Relaxed surfaces of SiFe8Al2 (R-3m)

Miller indices refer to the conventional cell with roughly a = 4.1 Å, c = 27.3 Å. A slab's termination, or an adsorbate's site, needn't be the most stable one. Unless it was free, the lattice is the bulk crystal's, which may come from another functional.

A (0 1 -1 11) slab (12 Al, 48 Fe and 6 Si atoms, net moment 118.1 μB), relaxed in r2SCAN:
66
Lattice="4.0545 0 0 2.0273 15.7683 0 0 0 24.4685" pbc="T T F"
Al 4.055 0.015 6.961
Fe 4.055 2.884 7.12
Al 2.027 4.339 7.116
Fe 4.055 11.352 7.06
Fe 4.055 14.291 7.079
Fe 4.055 5.844 7.169
Fe 4.055 8.586 7.179
Si 2.027 9.994 7.238
Fe 2.027 1.552 7.288
Fe 2.027 7.183 7.315
Fe 2.027 12.807 7.252
Al 4.055 12.831 9.118
Fe 4.055 15.711 9.071
Al 4.055 1.476 9.215
Fe 2.027 2.939 9.227
Fe 4.055 4.333 9.18
Fe 2.027 5.752 9.234
Fe 2.027 8.548 9.201
Fe 4.055 9.998 9.211
Fe 2.027 11.419 9.181
Fe 2.027 14.39 9.226
Si 4.055 7.162 9.263
Fe 2.027 12.858 11.129
Fe 4.055 0.053 11.233
Fe 2.027 1.447 11.199
Si 2.027 4.322 11.236
Fe 4.055 5.688 11.199
Fe 4.055 8.548 11.203
Al 2.027 9.979 11.179
Al 4.055 14.397 11.249
Fe 4.055 2.912 11.258
Fe 2.027 7.137 11.253
Fe 4.055 11.527 11.299
Si 4.055 1.412 13.232
Fe 2.027 2.822 13.21
Fe 2.027 5.68 13.235
Al 4.055 7.105 13.22
Fe 4.055 9.975 13.169
Fe 2.027 14.365 13.216
Fe 2.027 0.046 13.269
Fe 4.055 4.287 13.269
Fe 2.027 8.644 13.34
Al 2.027 11.523 13.29
Fe 4.055 12.954 13.266
Fe 4.055 2.794 15.241
Fe 2.027 7.112 15.243
Si 4.055 14.34 15.206
Fe 2.027 15.75 15.235
Fe 2.027 1.401 15.288
Al 2.027 4.258 15.253
Fe 2.027 10.083 15.288
Fe 4.055 11.504 15.257
Fe 2.027 12.954 15.267
Fe 4.055 5.791 15.398
Al 4.055 8.671 15.351
Fe 4.055 4.182 17.181
Fe 2.027 8.695 17.216
Si 2.027 11.509 17.231
Fe 2.027 14.319 17.153
Fe 2.027 2.85 17.349
Fe 4.055 12.916 17.29
Fe 4.055 15.658 17.299
Al 4.055 1.395 17.352
Fe 4.055 7.211 17.39
Fe 4.055 10.15 17.408
Al 2.027 5.719 17.508

A (11-20) slab (12 Al, 48 Fe and 6 Si atoms, net moment 118.8 μB), relaxed in r2SCAN:
66
Lattice="7.0226 0 0 2.3409 9.1038 0 0 0 24.2763" pbc="T T F"
Fe 7.073 2.391 7.011
Al 4.716 3.227 6.998
Fe 2.337 4.252 7.015
Fe 7.026 4.852 7.015
Al 4.647 5.877 6.998
Fe 2.291 6.713 7.011
Si 0 0 7.144
Fe 4.711 0.731 7.092
Fe 4.653 8.372 7.092
Fe 2.407 1.668 7.19
Fe 6.957 7.436 7.19
Si 3.511 0 9.147
Fe 1.2 0.772 9.107
Fe 5.889 1.66 9.104
Fe 3.553 2.437 9.097
Al 1.191 3.236 9.105
Fe 5.86 4.236 9.071
Fe 3.504 4.868 9.071
Al 8.173 5.868 9.105
Fe 5.811 6.667 9.097
Fe 3.474 7.444 9.104
Fe 8.163 8.332 9.107
Si 0 0 11.084
Fe 4.69 0.762 11.147
Fe 2.36 1.664 11.123
Fe 7.04 2.414 11.127
Al 4.7 3.238 11.125
Fe 2.348 4.257 11.118
Fe 7.015 4.847 11.118
Al 4.663 5.866 11.125
Fe 2.324 6.69 11.127
Fe 7.004 7.439 11.123
Fe 4.674 8.342 11.147
Fe 1.179 0.762 13.129
Fe 3.529 2.414 13.149
Fe 5.835 6.69 13.149
Fe 8.185 8.342 13.129
Si 3.511 0 13.192
Fe 5.871 1.664 13.154
Al 1.189 3.238 13.151
Fe 5.859 4.257 13.159
Fe 3.504 4.847 13.159
Al 8.174 5.866 13.151
Fe 3.492 7.439 13.154
Si 0 0 15.129
Fe 4.711 0.772 15.169
Fe 2.378 1.66 15.172
Fe 7.064 2.437 15.179
Al 4.702 3.236 15.171
Fe 2.348 4.236 15.205
Fe 7.015 4.868 15.205
Al 4.662 5.868 15.171
Fe 2.299 6.667 15.179
Fe 6.986 7.444 15.172
Fe 4.652 8.332 15.169
Si 3.511 0 17.132
Fe 5.918 1.668 17.086
Fe 3.445 7.436 17.086
Fe 1.199 0.731 17.185
Fe 8.164 8.372 17.185
Fe 3.562 2.391 17.266
Al 1.205 3.227 17.278
Fe 5.848 4.252 17.261
Fe 3.515 4.852 17.261
Al 8.159 5.877 17.278
Fe 5.802 6.713 17.266

A (10-17) slab (8 Al, 32 Fe and 4 Si atoms, net moment 80.3 μB), relaxed in r2SCAN with the first 17 atoms held:
44
Lattice="4.0545 0 0 -2.0273 12.2477 0 0 0 24.2137" pbc="T T F"
Fe 2.027 10.458 10.291
Fe 0 8.301 10.658
Al 2.027 6.316 10.87
Fe 0 4.363 11.052
Si 2.027 2.349 11.291
Fe 0 0.334 11.529
Al 0 10.629 11.712
Fe 2.027 8.644 11.924
Fe 0 6.487 12.29
Fe 2.027 4.478 12.524
Fe 0 2.569 12.668
Fe 2.027 0.559 12.901
Fe 2.027 10.65 13.268
Al 0 8.665 13.48
Fe 2.027 6.712 13.662
Si 0 4.698 13.901
Fe 2.027 2.683 14.139
Fe 0 1.356 6.996
Fe 0 12.036 7.316
Fe 2.027 10.245 7.431
Fe 0 8.279 7.603
Fe 2.027 5.835 7.98
Al 0 3.986 8.166
Fe 2.027 2.005 8.438
Si 0 0.015 8.871
Fe 0 10.269 8.97
Al 2.027 8.27 9.082
Fe 0 6.335 9.216
Fe 2.027 4.155 9.632
Fe 0 2.193 9.887
Fe 2.027 0.257 10.109
Al 0 0.723 14.336
Fe 0 10.949 14.574
Fe 2.027 8.912 14.94
Fe 0 6.839 15.119
Fe 2.027 4.859 15.311
Fe 0 2.912 15.544
Fe 2.027 0.702 15.91
Fe 0 9.001 16.206
Al 2.027 11.063 16.177
Si 2.027 6.995 16.29
Fe 0 5.016 16.637
Al 2.027 2.978 16.938
Fe 0 1.237 17.147

A (0 1 -1 14) slab (12 Al, 48 Fe and 6 Si atoms, net moment 119.7 μB), relaxed in r2SCAN with the first 26 atoms held:
66
Lattice="4.0545 0 0 0 18.7452 0 0 0 24.1542" pbc="T T F"
Fe 0 18.234 10.175
Fe 2.027 0.876 10.263
Fe 0 2.336 10.481
Si 2.027 3.727 10.575
Fe 0 5.118 10.668
Fe 2.027 6.578 10.886
Fe 0 7.966 10.974
Al 2.027 9.388 11.125
Fe 2.027 12.22 11.402
Fe 0 10.91 11.453
Al 0 13.742 11.73
Fe 2.027 15.164 11.88
Fe 0 16.552 11.968
Fe 2.027 18.012 12.186
Si 0 0.658 12.28
Fe 2.027 2.049 12.374
Fe 0 3.509 12.591
Fe 2.027 4.896 12.679
Al 0 6.319 12.83
Fe 0 9.151 13.107
Fe 2.027 7.84 13.158
Al 2.027 10.672 13.435
Fe 0 12.095 13.586
Fe 2.027 13.483 13.674
Fe 0 14.942 13.891
Si 2.027 16.334 13.985
Fe 0 8.553 7.214
Si 2.027 9.951 7.213
Fe 0 11.233 7.22
Fe 2.027 12.642 7.561
Fe 0 14.122 7.55
Al 2.027 15.598 7.59
Fe 0 17.071 8.097
Fe 2.027 18.415 8.065
Al 0 1.115 8.235
Fe 2.027 2.595 8.415
Fe 0 3.935 8.673
Fe 2.027 5.365 8.709
Fe 2.027 8.111 8.807
Si 0 6.735 8.889
Fe 0 9.682 9.241
Fe 2.027 11.056 9.328
Al 0 12.459 9.428
Fe 2.027 13.979 9.71
Fe 0 15.291 9.706
Al 2.027 16.789 10.008
Fe 0 17.739 14.101
Fe 2.027 0.405 14.315
Fe 0 1.795 14.39
Al 2.027 3.237 14.546
Fe 0 4.711 14.775
Fe 2.027 6.07 14.857
Al 0 7.669 15.25
Fe 2.027 9.083 15.289
Fe 0 10.5 15.327
Fe 2.027 11.914 15.655
Si 0 13.298 15.684
Fe 2.027 14.67 15.854
Fe 0 16.123 15.891
Fe 2.027 17.441 16.162
Al 0 0.178 16.349
Fe 0 2.97 16.449
Fe 2.027 1.626 16.511
Fe 0 5.769 16.861
Al 2.027 4.36 17.002
Fe 2.027 7.172 16.991

A (01-18) slab (10 Al, 40 Fe and 5 Si atoms, net moment 98.3 μB), relaxed in r2SCAN with the first 21 atoms held:
55
Lattice="4.0545 0 0 0 13.0597 0 0 0 26.1011" pbc="T T F"
Al 2.027 2.888 10.909
Fe 0 1.334 10.99
Fe 2.027 0.082 11.381
Al 0 11.588 11.462
Fe 2.027 10.175 11.688
Fe 0 8.812 11.965
Fe 2.027 7.346 12.137
Si 0 5.979 12.409
Fe 2.027 4.612 12.682
Fe 0 3.146 12.853
Fe 2.027 1.783 13.131
Al 0 0.37 13.357
Fe 2.027 11.876 13.437
Fe 0 10.624 13.829
Al 2.027 9.07 13.91
Fe 0 7.658 14.136
Fe 2.027 6.295 14.413
Fe 0 4.829 14.584
Si 2.027 3.462 14.857
Fe 0 2.094 15.13
Fe 2.027 0.628 15.301
Fe 0 0.531 7.159
Fe 2.027 12.168 7.282
Si 0 10.91 7.57
Fe 2.027 9.565 7.771
Fe 0 8.189 8.104
Fe 2.027 6.853 8.158
Al 0 5.363 8.345
Fe 2.027 3.92 8.584
Al 2.027 1.11 8.84
Fe 0 2.63 8.946
Fe 0 12.707 9.256
Fe 2.027 11.293 9.553
Fe 0 9.854 9.742
Si 2.027 8.486 10.012
Fe 0 7.088 10.225
Fe 2.027 5.677 10.385
Fe 0 4.307 10.647
Fe 0 12.28 15.523
Al 2.027 10.915 15.796
Fe 0 9.371 15.915
Fe 2.027 8.115 16.271
Al 0 6.599 16.358
Fe 2.027 5.162 16.57
Fe 0 3.835 16.808
Si 0 0.824 17.207
Fe 2.027 2.267 17.214
Fe 0 11.205 17.643
Fe 2.027 12.629 17.648
Fe 2.027 9.805 18.042
Fe 2.027 6.819 18.289
Al 0 8.362 18.392
Fe 0 5.528 18.645
Fe 0 2.606 18.785
Al 2.027 4.162 18.882

A (11-23) slab (12 Al, 48 Fe and 6 Si atoms, net moment 120.1 μB), relaxed in r2SCAN with the first 24 atoms held:
66
Lattice="7.0226 0 0 -1.1704 9.3268 0 0 0 25.8173" pbc="T T F"
Fe 3.511 5.947 10.832
Fe 1.17 6.825 11.028
Si 5.852 7.564 11.192
Fe 3.511 8.304 11.357
Fe 1.17 9.182 11.552
Fe 0 0.588 11.716
Al 4.682 1.391 11.894
Fe 2.341 2.392 12.117
Fe 0 2.97 12.246
Al 4.682 3.97 12.469
Fe 2.341 4.773 12.648
Fe 0 5.506 12.811
Fe 4.682 6.384 13.006
Si 2.341 7.124 13.171
Fe 0 7.863 13.336
Fe 4.682 8.741 13.531
Fe 3.511 0.147 13.694
Al 1.17 0.95 13.873
Fe 5.852 1.951 14.096
Fe 3.511 2.529 14.225
Al 1.17 3.53 14.448
Fe 5.852 4.333 14.626
Fe 3.511 5.066 14.79
Fe 1.17 5.943 14.985
Fe 1.337 7.516 7.141
Si -0.987 8.355 7.375
Fe 3.62 8.915 7.501
Fe 2.442 0.583 7.728
Fe 0.098 1.42 7.691
Al 4.739 2.169 7.832
Fe 2.372 3.215 8.102
Fe 0.038 3.848 8.202
Al 4.642 4.784 8.43
Fe 2.297 5.707 8.56
Fe -0.055 6.375 8.855
Fe 4.607 7.211 8.961
Si 2.331 8.013 9.335
Fe 0.035 8.725 9.457
Fe 5.911 0.269 9.584
Fe 3.558 1.053 9.744
Al 1.198 1.822 9.931
Fe 5.875 2.81 10.091
Fe 3.512 3.413 10.252
Al 1.175 4.42 10.466
Fe 5.833 5.195 10.629
Si 5.852 6.687 15.15
Fe 3.52 7.439 15.337
Fe 1.176 8.308 15.522
Fe 5.857 9.057 15.685
Al 4.674 0.526 15.86
Fe 2.333 1.497 16.075
Fe -0.017 2.098 16.22
Al 4.669 3.112 16.376
Fe 2.322 3.868 16.584
Fe -0.006 4.625 16.742
Fe 4.737 5.531 17.028
Si 2.367 6.216 17.105
Fe 0.026 6.986 17.335
Fe 4.729 7.936 17.419
Fe 2.346 8.556 17.716
Al 1.178 0.115 17.89
Fe 5.821 1.115 18.119
Fe 3.469 1.717 18.21
Al 1.086 2.744 18.421
Fe 5.68 3.533 18.618
Fe 3.398 4.233 18.574

A (0 1 -1 14) slab (12 Al, 48 Fe and 6 Si atoms, net moment 118.9 μB), relaxed in r2SCAN with the first 26 atoms held:
66
Lattice="4.0545 0 0 0 18.7452 0 0 0 24.0947" pbc="T T F"
Fe 2.027 10.706 10.053
Al 0 12.129 10.203
Fe 2.027 13.65 10.531
Fe 0 14.961 10.481
Al 2.027 16.482 10.809
Fe 2.027 0.547 11.047
Fe 0 17.905 10.959
Fe 0 2.007 11.265
Si 2.027 3.398 11.359
Fe 0 4.789 11.453
Fe 2.027 6.249 11.67
Fe 0 7.637 11.758
Al 2.027 9.06 11.909
Fe 0 10.581 12.237
Fe 2.027 11.892 12.186
Al 0 13.413 12.514
Fe 2.027 14.835 12.665
Fe 0 16.223 12.752
Fe 2.027 17.683 12.97
Si 0 0.329 13.064
Fe 2.027 1.72 13.158
Fe 0 3.18 13.375
Fe 2.027 4.568 13.463
Al 0 5.99 13.614
Fe 2.027 7.511 13.942
Fe 0 8.822 13.891
Fe 2.027 1.126 7.203
Fe 0 2.528 7.202
Al 2.027 3.946 7.304
Fe 0 5.389 7.508
Fe 2.027 6.702 7.783
Fe 0 8.131 7.769
Si 2.027 9.504 7.973
Fe 0 10.907 7.985
Fe 2.027 12.328 8.336
Fe 0 13.781 8.327
Al 2.027 15.259 8.393
Fe 0 16.717 8.866
Fe 2.027 18.036 8.888
Al 0 0.732 8.995
Fe 2.027 2.242 9.222
Fe 0 3.657 9.355
Fe 2.027 5.073 9.556
Si 0 6.486 9.691
Fe 2.027 7.87 9.788
Fe 0 9.299 9.953
Al 2.027 10.353 14.211
Fe 0 11.763 14.338
Fe 2.027 13.17 14.46
Fe 0 14.607 14.634
Si 2.027 15.989 14.727
Fe 0 17.414 14.837
Fe 2.027 0.149 15.125
Fe 0 1.557 15.167
Al 2.027 2.932 15.448
Fe 2.027 5.715 15.545
Fe 0 4.361 15.554
Al 0 7.211 16.019
Fe 2.027 8.689 16.09
Fe 0 10.15 16.068
Fe 2.027 11.567 16.437
Si 0 12.953 16.425
Fe 2.027 14.342 16.64
Fe 0 15.793 16.616
Fe 2.027 17.101 16.944
Al 0 18.618 16.97

A (01-15) slab (8 Al, 32 Fe and 4 Si atoms, net moment 79.4 μB), relaxed in r2SCAN:
44
Lattice="4.0545 0 0 2.0273 10.8226 0 0 0 25.605" pbc="T T F"
Fe 2.027 10.165 7.328
Fe 4.055 3.939 7.437
Al 4.055 8.648 7.592
Fe 2.027 2.516 7.794
Fe 2.027 7.382 8.093
Si 4.055 1.455 8.442
Fe 2.027 0.06 8.739
Fe 4.055 6.248 8.777
Al 2.027 4.761 8.932
Fe 2.027 9.456 9.545
Fe 4.055 3.474 9.678
Fe 4.055 8.242 10.112
Fe 2.027 2.102 10.231
Al 2.027 6.878 10.583
Fe 4.055 0.741 10.704
Fe 4.055 5.437 11.055
Si 4.055 10.359 11.242
Fe 2.027 4.258 11.618
Fe 2.027 8.971 11.996
Al 4.055 2.8 12.054
Fe 4.055 7.532 12.46
Fe 2.027 1.503 12.623
Fe 2.027 6.282 12.982
Fe 4.055 0.253 13.145
Al 4.055 4.985 13.551
Fe 4.055 9.636 13.609
Fe 2.027 3.527 13.987
Si 2.027 8.248 14.363
Fe 4.055 2.348 14.55
Fe 4.055 7.043 14.901
Al 2.027 0.906 15.023
Fe 2.027 5.683 15.374
Fe 2.027 10.365 15.493
Fe 4.055 4.311 15.927
Fe 4.055 9.151 16.06
Al 2.027 3.023 16.674
Fe 4.055 1.537 16.828
Fe 2.027 7.724 16.867
Si 4.055 6.33 17.163
Fe 2.027 0.403 17.512
Fe 2.027 5.268 17.811
Al 2.027 9.959 18.013
Fe 4.055 3.846 18.168
Fe 4.055 8.442 18.277

A (10-14) slab (8 Al, 32 Fe and 4 Si atoms, net moment 79.4 μB), relaxed in r2SCAN with the first 16 atoms held:
44
Lattice="4.0545 0 0 0 10.2371 0 0 0 26.3472" pbc="T T F"
Fe 0 7.523 11.098
Fe 2.027 9.702 11.294
Fe 0 1.467 11.58
Fe 2.027 3.35 11.928
Fe 0 5.353 12.214
Fe 2.027 7.532 12.41
Al 0 9.505 12.711
Fe 2.027 1.203 13.032
Si 0 3.212 13.315
Fe 2.027 5.22 13.598
Al 0 7.155 13.92
Fe 2.027 9.129 14.221
Fe 0 1.07 14.416
Fe 2.027 3.073 14.703
Fe 0 4.956 15.05
Fe 2.027 6.959 15.337
Si 0 0.113 7.277
Fe 2.027 1.961 7.503
Al 0 4.027 7.7
Fe 2.027 5.868 7.938
Fe 0 8.055 8.037
Fe 2.027 10.008 8.415
Fe 0 1.82 8.834
Fe 2.027 3.77 9.064
Fe 0 5.948 9.274
Al 2.027 7.878 9.602
Fe 0 9.82 9.9
Si 2.027 1.585 10.177
Fe 0 3.634 10.497
Al 2.027 5.549 10.805
Fe 0 9.135 15.531
Al 2.027 0.873 15.839
Fe 0 2.803 16.146
Si 2.027 4.808 16.428
Fe 0 6.85 16.692
Al 2.027 8.776 17.047
Fe 0 0.44 17.387
Fe 2.027 2.653 17.565
Fe 0 4.737 17.878
Fe 2.027 6.587 18.223
Fe 0 8.443 18.538
Fe 2.027 0.583 18.705
Al 0 2.434 18.944
Fe 2.027 4.315 19.161

A (10-11) slab (6 Al, 24 Fe and 3 Si atoms, net moment 60.2 μB), relaxed in r2SCAN:
33
Lattice="4.0545 0 0 -2.0273 9.1788 0 0 0 24.2509" pbc="T T F"
Al 2.027 3.317 7.131
Fe 2.027 0.845 7.525
Fe 0 7.5 7.817
Fe 0 4.833 7.956
Fe 0 2.343 8.205
Si 2.027 9.122 8.593
Fe 2.027 6.722 8.864
Fe 2.027 4.372 9.3
Fe 2.027 1.829 9.671
Fe 0 8.577 9.889
Al 0 6.106 10.2
Al 0 3.482 10.54
Fe 0 1.055 10.867
Fe 2.027 7.834 11.158
Fe 2.027 5.276 11.517
Fe 2.027 2.869 11.863
Si 2.027 0.448 12.125
Fe 0 7.206 12.388
Fe 0 4.799 12.734
Fe 0 2.241 13.093
Fe 2.027 9.019 13.383
Al 2.027 6.592 13.711
Al 2.027 3.968 14.051
Fe 2.027 1.497 14.362
Fe 0 8.245 14.58
Fe 0 5.702 14.951
Fe 0 3.352 15.387
Si 0 0.953 15.658
Fe 2.027 7.732 16.046
Fe 2.027 5.241 16.295
Fe 2.027 2.574 16.434
Fe 2.027 0.05 16.726
Al 0 6.757 17.119

A (0 1 -1 14) slab (12 Al, 48 Fe and 6 Si atoms, net moment 119.2 μB), relaxed in r2SCAN:
66
Lattice="4.0545 0 0 0 18.7452 0 0 0 24.4226" pbc="T T F"
Al 2.027 4.124 7.269
Fe 0 2.659 7.388
Fe 0 5.428 7.659
Fe 2.027 6.719 7.879
Fe 0 8.076 7.873
Si 2.027 9.43 8.015
Fe 0 10.789 7.979
Fe 0 13.695 8.248
Fe 2.027 12.205 8.29
Al 2.027 15.204 8.277
Fe 0 16.72 8.802
Fe 2.027 18.081 8.774
Al 0 0.742 9.016
Fe 2.027 2.263 9.005
Fe 0 3.726 9.486
Fe 2.027 5.101 9.666
Si 0 6.495 9.858
Fe 2.027 7.866 9.898
Fe 0 9.266 10.038
Fe 2.027 10.655 10.1
Al 0 12.056 10.158
Fe 2.027 13.583 10.389
Fe 0 14.909 10.372
Al 2.027 16.425 10.649
Fe 0 17.9 10.896
Fe 2.027 0.606 10.975
Fe 0 2 11.227
Si 2.027 3.353 11.38
Fe 0 4.798 11.642
Fe 2.027 6.276 11.797
Fe 0 7.67 11.923
Al 2.027 9.078 12.011
Fe 0 10.576 12.244
Fe 2.027 11.896 12.179
Al 0 13.394 12.412
Fe 2.027 14.803 12.5
Fe 0 16.196 12.626
Fe 2.027 17.674 12.78
Si 0 0.374 13.043
Fe 2.027 1.727 13.196
Fe 0 3.121 13.447
Fe 2.027 4.573 13.526
Al 0 6.047 13.774
Fe 0 8.889 14.034
Fe 2.027 7.563 14.05
Al 2.027 10.416 14.264
Fe 0 11.818 14.323
Fe 2.027 13.207 14.384
Fe 0 14.606 14.525
Si 2.027 15.978 14.565
Fe 0 17.372 14.756
Fe 2.027 0.001 14.937
Fe 0 1.464 15.418
Al 2.027 2.985 15.407
Fe 0 4.391 15.649
Fe 2.027 5.753 15.62
Al 0 7.268 16.146
Fe 0 10.267 16.133
Fe 2.027 8.777 16.174
Fe 2.027 11.683 16.444
Si 0 13.042 16.408
Fe 0 15.754 16.543
Fe 2.027 14.396 16.55
Fe 2.027 17.044 16.763
Fe 2.027 1.068 17.034
Al 0 18.348 17.154
